Relaxed structures: P42/mnm ZnF2(110) on F-43m CdTe(100)

2 cells of ZnF2(110) on 2 of CdTe(100), with [1-10] along [001]; the film is strained by +4.2% and −1.5% in the plane and −1.5% along its normal. The learned potential PET-MAD placed the film on the substrate, for up to three pairs of terminations. DFT then relaxed up to 6 Å on each side of the interface, with the rest of the substrate held and the rest of the film rigid, and the same atoms of each slab alone.

The interface (14 Cd, 48 F, 14 Te and 24 Zn atoms), relaxed in r2SCAN+rVV10:
100
Lattice="4.6152 4.6152 0 -4.6152 4.6152 0 0 0 56" pbc="T T F"
Te -0.323 2.311 7.542
Cd 2.305 2.304 7.507
Te 0.319 6.923 7.538
Cd 0 0.001 9.219
Cd 0 4.618 9.222
Te -2.309 4.63 10.869
Te 2.308 4.602 10.869
Cd -2.308 2.308 12.494
Cd 2.308 2.308 12.494
Te 0 2.308 14.126
Te 0 6.923 14.126
Cd 0 0 15.758
Cd 0 4.615 15.758
Te -2.308 4.615 17.389
Te 2.308 4.615 17.389
Cd -2.308 2.308 19.021
Cd 2.308 2.308 19.021
Te 0 2.308 20.653
Te 0 6.923 20.653
Cd 0 0 22.284
Cd 0 4.615 22.284
Te 2.291 4.534 23.929
Te -2.283 4.643 23.931
Cd 2.337 6.891 25.477
Cd -2.29 6.894 25.698
Te -0.079 1.917 27.259
Te 0.128 7.241 27.255
Cd 0.02 4.576 27.549
F 1.617 3.216 29.674
F -0.921 5.132 29.669
F -3.421 5.071 30.725
F 1.758 5.665 30.737
Zn -1.962 6.5 30.687
F -1.079 2.717 30.823
F -0.508 7.915 30.804
Zn 0.364 4.16 30.895
Zn 3.781 5.318 30.852
Zn 1.516 7.675 30.868
F -0.798 5.356 32.141
F 1.506 2.987 32.161
F 3.798 5.31 32.831
F 1.515 7.652 32.839
Zn 1.512 3.011 34.115
F -0.555 3.262 34.118
F 1.261 5.08 34.113
Zn -0.805 5.327 34.104
F -2.865 5.565 34.137
Zn 2.661 6.479 34.126
F -1.043 7.385 34.143
Zn 0.349 8.786 34.128
F 3.813 5.322 35.391
F 1.506 7.63 35.391
F 1.506 3.017 36.091
F -0.801 5.325 36.091
F -1.054 2.771 37.37
Zn 0.35 4.17 37.371
F -3.362 5.078 37.37
Zn 3.813 5.322 37.371
F 1.757 5.566 37.373
Zn -1.958 6.477 37.371
Zn 1.505 7.63 37.371
F -0.551 7.874 37.373
F 1.506 3.015 38.651
F -0.802 5.322 38.651
F 3.814 5.325 39.352
F 1.506 7.632 39.352
Zn 1.505 3.014 40.632
F -0.551 3.258 40.634
F 1.254 5.078 40.631
Zn -0.803 5.322 40.632
F -2.858 5.566 40.634
Zn 2.657 6.477 40.632
F -1.054 7.386 40.631
Zn 0.35 8.785 40.632
F 3.813 5.322 41.912
F 1.506 7.63 41.912
F 1.506 3.017 42.613
F -0.801 5.325 42.613
Zn 0.352 4.17 43.849
Zn -1.956 6.477 43.849
F -1.047 2.774 43.878
F -3.355 5.081 43.878
Zn 3.812 5.326 43.926
F 1.749 5.571 43.886
Zn 1.505 7.634 43.926
F -0.559 7.878 43.886
F 1.507 3.015 45.138
F -0.801 5.322 45.138
F 3.82 5.33 45.894
F 1.512 7.638 45.894
Zn 1.51 3.017 47.083
Zn -0.798 5.324 47.083
F -0.494 3.321 47.287
F 1.208 5.02 47.282
F -2.801 5.629 47.287
Zn 2.667 6.475 47.329
F -1.1 7.328 47.282
Zn 0.359 8.783 47.329
F 3.822 5.321 48.414
F 1.514 7.629 48.414

The strained slab of P42/mnm ZnF2(110) alone (48 F and 24 Zn atoms), relaxed in r2SCAN+rVV10:
72
Lattice="4.6152 4.6152 0 -4.6152 4.6152 0 0 0 32" pbc="T T F"
F 1.522 2.998 6.598
F -0.785 5.306 6.598
F -1.088 2.697 7.725
Zn 0.368 4.152 7.674
F -3.396 5.005 7.724
F 1.822 5.608 7.725
Zn -1.94 6.46 7.674
F -0.485 7.915 7.724
Zn 3.828 5.306 7.931
Zn 1.521 7.614 7.931
F 1.519 2.999 9.112
F -0.788 5.307 9.112
F 3.826 5.306 9.864
F 1.519 7.614 9.864
Zn 1.518 2.999 11.077
F -0.547 3.242 11.12
F 1.275 5.064 11.12
Zn -0.789 5.306 11.077
F -2.854 5.549 11.119
F -1.032 7.371 11.119
Zn 2.672 6.46 11.161
Zn 0.365 8.767 11.16
F 3.825 5.305 12.388
F 1.517 7.613 12.388
F 1.518 3 13.089
F -0.79 5.307 13.089
F -1.042 2.753 14.368
Zn 0.362 4.152 14.369
F -3.35 5.061 14.368
Zn 3.824 5.305 14.369
F 1.769 5.549 14.371
Zn -1.946 6.46 14.369
Zn 1.517 7.612 14.369
F -0.539 7.856 14.371
F 1.517 2.998 15.649
F -0.79 5.305 15.649
F 3.826 5.307 16.35
F 1.518 7.615 16.35
Zn 1.517 2.997 17.63
F -0.539 3.241 17.631
F 1.265 5.061 17.629
Zn -0.791 5.305 17.63
F -2.847 5.549 17.631
Zn 2.669 6.46 17.63
F -1.042 7.368 17.629
Zn 0.362 8.768 17.63
F 3.825 5.305 18.91
F 1.517 7.613 18.91
F 1.518 3 19.61
F -0.79 5.307 19.61
Zn 0.364 4.152 20.846
Zn -1.944 6.46 20.846
F -1.036 2.756 20.875
F -3.343 5.064 20.875
Zn 3.824 5.309 20.924
F 1.761 5.553 20.884
Zn 1.517 7.617 20.924
F -0.547 7.861 20.884
F 1.519 2.998 22.136
F -0.789 5.305 22.136
F 3.831 5.313 22.891
F 1.524 7.621 22.891
Zn 1.521 2.999 24.08
Zn -0.786 5.307 24.08
F -0.482 3.304 24.285
F 1.22 5.003 24.28
F -2.789 5.612 24.285
Zn 2.679 6.458 24.327
F -1.088 7.311 24.28
Zn 0.371 8.766 24.327
F 3.834 5.304 25.412
F 1.526 7.611 25.412

The interface (14 Cd, 48 F, 14 Te and 24 Zn atoms), relaxed in r2SCAN+rVV10:
100
Lattice="4.6152 4.6152 0 -4.6152 4.6152 0 0 0 56" pbc="T T F"
Te -0.024 2.299 6.604
Cd 0.002 0.595 8.675
Cd 0.013 4.02 8.665
Te -2.304 4.622 10.189
Te 2.309 4.622 10.2
Cd -2.283 6.926 11.844
Cd 2.286 6.935 11.846
Te 0 2.308 13.466
Te 0 6.923 13.466
Cd 0 0 15.098
Cd 0 4.615 15.098
Te -2.308 4.615 16.73
Te 2.308 4.615 16.73
Cd -2.308 2.308 18.361
Cd 2.308 2.308 18.361
Te 0 2.308 19.993
Te 0 6.923 19.993
Cd 0 0 21.625
Cd 0 4.615 21.625
Te -2.308 4.615 23.257
Te 2.308 4.615 23.257
Cd -2.133 2.281 24.914
Cd 2.214 2.302 24.866
Te 0.01 6.831 26.412
Te 0.072 2.634 26.624
Cd -4.079 4.728 27.483
Cd -0.159 5.507 28.872
Te -2.305 3.871 29.413
F 1.39 4.88 30.453
F -0.648 7.024 30.557
F 1.259 2.248 31.616
F 4.073 5.087 31.608
Zn 2.716 3.617 31.658
Zn -3.03 4.77 31.746
Zn -0.74 2.464 31.915
Zn 0.45 5.92 31.997
F -0.874 4.466 32.116
F 1.89 7.225 32.187
F 1.683 4.657 33.087
F -0.79 7.131 33.087
F -3.058 4.807 33.728
F -0.634 2.399 33.865
Zn -1.853 3.595 35.025
F -0.445 4.994 35.033
F 1.365 6.803 35.038
Zn 0.475 1.271 35.129
F 1.872 2.68 35.127
F 3.68 4.49 35.113
Zn 1.629 4.727 35.072
Zn -0.701 7.061 35.069
F -0.688 2.43 36.347
F -2.995 4.737 36.347
F 1.62 4.739 37.047
F -0.687 7.047 37.047
F 1.368 2.185 38.326
Zn -0.688 2.429 38.327
Zn 2.772 3.584 38.328
F -0.94 4.493 38.326
Zn -2.996 4.737 38.327
F 4.179 4.981 38.329
Zn 0.464 5.892 38.328
F 1.871 7.288 38.329
F 1.62 4.737 39.607
F -0.688 7.045 39.607
F -0.687 2.432 40.308
F -2.995 4.739 40.308
Zn 0.464 1.277 41.588
F 1.871 2.673 41.59
Zn -1.843 3.584 41.588
F 3.675 4.493 41.587
Zn 1.619 4.737 41.588
F -0.436 4.981 41.59
F 1.368 6.801 41.587
Zn -0.688 7.044 41.588
F -0.688 2.43 42.868
F -2.995 4.737 42.868
F 1.62 4.739 43.569
F -0.687 7.047 43.569
F 1.374 2.188 44.834
Zn 2.774 3.584 44.805
F -0.933 4.496 44.834
F 4.171 4.985 44.842
Zn 0.466 5.892 44.805
F 1.863 7.293 44.842
Zn -0.689 2.433 44.882
Zn -2.996 4.741 44.882
F 1.621 4.737 46.094
F -0.686 7.045 46.094
F -0.681 2.438 46.85
F -2.989 4.745 46.85
Zn 1.624 4.739 48.039
Zn -0.684 7.047 48.039
F 1.928 2.736 48.243
F 3.63 4.435 48.238
F -0.379 5.044 48.243
F 1.322 6.743 48.238
Zn 0.474 1.275 48.285
Zn -1.834 3.582 48.285
F -0.679 2.428 49.37
F -2.987 4.736 49.37
